Relaxed point defects in Gd24Ga8O47 (Pm)

Each is one defect in a periodic cell, named by the atoms that it adds and removes. Nearby atoms may have rearranged, and its site needn't be the most stable one. Unless it was free, the lattice is the bulk crystal's, which may come from another functional.

One Ga vacancy (Ga7Gd24O47, net moment 41 μB), relaxed in r2SCAN:
78
Lattice="0 8.9777 0 -0.0053 17.9555 10.9388 11.2659 8.9777 -0.0055" pbc="T T T"
O 8.802 8.978 0.273
O 6.046 13.467 0.455
O 3.172 4.489 0.642
O 2.967 7.569 0.614
O 0.459 8.978 0.58
O 2.967 10.386 0.614
O 8.56 12.082 0.691
O 8.56 14.851 0.691
O 0.149 3.081 0.78
O 0.149 5.896 0.78
O 5.795 7.533 0.779
O 5.795 10.423 0.779
Gd 4.47 8.978 1.986
Gd 10.089 13.467 2.02
Gd 1.299 7.121 2.182
Gd 1.299 10.834 2.182
Gd 6.843 11.676 2.283
Gd 6.843 15.257 2.283
Ga 3.523 13.467 2.441
O 5.206 13.467 3.21
O 2.281 8.978 3.254
O 2.691 12.09 3.389
O 8.063 13.467 3.387
O 2.691 14.843 3.389
O 5.392 10.411 3.504
O 11.086 14.96 3.505
O 5.392 16.522 3.504
O 11.086 20.951 3.505
O 8.233 16.56 3.558
O 8.233 19.351 3.558
Gd 6.768 17.955 4.744
Gd 1.115 13.467 4.781
Gd 4.405 15.205 5.006
Gd 9.947 19.737 5.034
Gd 4.405 20.706 5.006
Gd 9.947 25.152 5.034
Ga 2.073 17.955 5.09
Ga 7.727 22.444 5.191
O 0.24 17.955 5.402
O 6.021 22.444 5.933
O 3.148 13.467 6.099
O 2.836 16.569 6.077
O 8.783 17.955 6.107
O 2.836 19.342 6.077
O 8.519 21.065 6.162
O 8.519 23.824 6.162
O 0.108 12.046 6.272
O 0.108 14.887 6.272
O 5.727 16.518 6.256
O 5.727 19.393 6.256
Gd 4.409 17.955 7.488
Gd 10.042 22.444 7.535
Gd 6.77 20.709 7.739
Gd 6.77 24.18 7.739
Gd 1.148 16.184 7.765
Gd 1.148 19.727 7.765
Ga 3.425 22.444 7.913
Ga 9.071 26.933 7.913
O 10.843 26.933 8.515
O 5.128 22.444 8.67
O 2.368 17.955 8.836
O 8.287 25.494 8.792
O 8.287 28.372 8.792
O 2.641 21.039 8.858
O 8.001 22.444 8.856
O 2.641 23.849 8.858
O 5.408 19.397 8.974
O 11.059 23.882 8.996
O 5.408 25.492 8.974
O 11.059 29.985 8.996
Gd 1.118 22.444 10.209
Gd 6.813 26.933 10.212
Gd 4.447 20.725 10.46
Gd 4.447 24.164 10.46
Gd 9.973 28.644 10.523
Gd 9.973 34.2 10.523
Ga 2.124 26.933 10.652
Ga 7.754 31.422 10.668
